Relaxed structures from a DFT study of F on N's site next to O on N's site in GaN (P63mc)

They can include metastable forms and reference structures, such as a clean host or a free molecule. Learned potentials proposed many of the starting structures, and made any amorphous part.

A periodic cell (FGa78N76O, charge +1), relaxed in r2SCAN:
156
Lattice="11.1433 -2.7573 5.1844 -1.5919 -8.2718 10.3687 6.3676 -5.5145 -10.3687" pbc="T T T"
N 7.956 -6.434 -8.401
Ga 6.351 -7.364 -7.804
N 6.356 -7.36 -5.843
N 9.57 -7.371 -5.831
N 12.737 -7.34 -5.798
N 4.79 -4.592 -5.809
Ga 7.962 -6.468 -5.313
Ga 6.375 -9.193 -5.203
Ga 4.77 -6.431 -5.199
Ga 11.145 -6.425 -5.183
O 7.961 -6.621 -3.372
N 6.369 -9.218 -3.252
N 9.553 -9.225 -3.245
N 12.733 -9.192 -3.237
N 15.91 -9.187 -3.236
N 4.784 -6.433 -3.241
N 11.134 -6.432 -3.23
N 3.193 -3.683 -3.222
N 6.422 -3.732 -3.174
Ga 4.77 -10.116 -2.584
Ga 7.96 -10.132 -2.593
Ga 11.156 -10.136 -2.597
Ga 14.324 -10.112 -2.598
Ga 6.297 -7.423 -2.603
Ga 9.624 -7.428 -2.599
Ga 12.743 -7.357 -2.59
Ga 15.924 -7.349 -2.583
Ga 4.79 -4.595 -2.589
Ga 7.962 -4.749 -2.404
N 6.336 -7.395 -0.677
N 9.582 -7.4 -0.674
N 6.363 -12.867 -0.631
N 4.77 -10.117 -0.635
N 7.952 -10.11 -0.646
N 11.149 -10.117 -0.645
N 14.325 -10.104 -0.644
N 3.184 -7.346 -0.642
N 12.738 -7.345 -0.638
N 4.765 -4.587 -0.629
N 11.156 -4.588 -0.624
N 3.178 -1.833 -0.628
Ga 7.96 -6.388 -0.251
F 7.958 -3.817 -0.154
Ga 4.776 -11.946 0.017
Ga 7.947 -11.935 0.005
Ga 11.146 -11.945 0.004
Ga 14.326 -11.938 -0.001
Ga 3.185 -9.188 0.004
Ga 6.364 -9.208 0.008
Ga 9.55 -9.216 0.001
Ga 12.731 -9.189 -0.006
Ga 4.778 -6.438 0.001
Ga 11.14 -6.439 0.002
Ga 14.335 -6.437 0.006
Ga 3.134 -3.675 0.001
Ga 1.584 -0.914 0.013
Ga 6.1 -3.475 0.135
N 7.957 -6.376 1.8
N 9.542 -9.184 1.949
N 12.734 -9.191 1.947
N 4.774 -6.43 1.945
N 11.145 -6.428 1.947
N 9.545 -14.684 1.961
N 4.778 -11.944 1.967
N 7.952 -11.941 1.958
N 11.137 -11.942 1.959
N 14.33 -11.946 1.954
N 3.187 -9.194 1.957
N 6.37 -9.184 1.955
N 1.592 -6.441 1.951
N 3.172 -3.681 1.951
N 6.315 -3.642 2.015
N 9.601 -3.646 2.017
Ga 6.394 -7.327 2.541
Ga 9.522 -7.326 2.536
Ga 7.958 -4.577 2.544
Ga 6.367 -12.86 2.596
Ga 12.731 -12.854 2.6
Ga 9.541 -12.847 2.609
Ga 4.781 -10.106 2.607
Ga 7.956 -10.107 2.603
Ga 11.137 -10.1 2.593
Ga 14.319 -10.109 2.591
Ga 3.187 -7.358 2.591
Ga 12.733 -7.357 2.584
Ga 1.579 -4.604 2.584
Ga 4.747 -4.609 2.622
Ga 11.173 -4.605 2.629
Ga 3.19 -1.842 2.579
Ga 6.362 -1.797 2.633
N 1.609 -10.115 4.548
N 11.139 -10.108 4.544
N 3.194 -7.362 4.543
N 6.38 -7.353 4.51
N 12.719 -7.359 4.537
N 9.532 -7.35 4.505
N 1.593 -4.602 4.536
N 7.957 -4.591 4.51
N 14.325 -15.613 4.571
N 6.372 -12.886 4.561
N 9.541 -12.86 4.565
N 12.732 -12.859 4.553
N 4.789 -10.127 4.564
N 7.956 -10.128 4.56
N 4.775 -4.608 4.559
N 11.144 -4.599 4.567
Ga 12.737 -14.692 5.205
Ga 4.795 -11.963 5.224
Ga 7.944 -11.96 5.227
Ga 11.138 -11.942 5.191
Ga 3.201 -9.199 5.189
Ga 6.375 -9.187 5.182
Ga 9.545 -9.187 5.17
Ga 12.73 -9.197 5.183
Ga 1.607 -6.44 5.181
Ga 4.79 -6.45 5.177
Ga 7.955 -6.427 5.167
Ga 11.122 -6.446 5.171
Ga 3.185 -3.697 5.176
Ga 6.37 -3.678 5.176
Ga 9.541 -3.675 5.177
N 11.135 -11.954 7.147
N 3.197 -9.208 7.141
N 6.372 -9.201 7.144
N 9.544 -9.203 7.128
N 4.784 -6.452 7.13
N 1.598 -6.447 7.132
N 7.954 -6.434 7.123
N 11.132 -6.446 7.123
N 12.736 -14.703 7.152
N 7.909 -12.003 7.196
Ga 9.54 -12.865 7.786
Ga 12.737 -12.864 7.78
Ga 1.604 -10.114 7.785
Ga 4.79 -10.129 7.781
Ga 7.956 -10.129 7.777
Ga 11.141 -10.111 7.774
Ga 0.006 -7.354 7.785
Ga 3.191 -7.361 7.772
Ga 6.373 -7.362 7.779
Ga 9.54 -7.359 7.762
N 11.152 -10.107 9.731
N 4.731 -10.025 9.736
N 8.009 -10.03 9.733
N 3.171 -7.314 9.724
N 6.371 -7.347 9.733
N 9.557 -7.32 9.715
Ga 11.192 -11.944 10.378
Ga 6.372 -9.175 10.384
Ga 3.144 -9.119 10.375
Ga 9.596 -9.127 10.37
Ga 8.226 -11.75 10.505
N 11.156 -11.951 12.329
N 6.369 -9.186 12.336
N 9.562 -9.186 12.325
Ga 7.967 -10.073 13.004
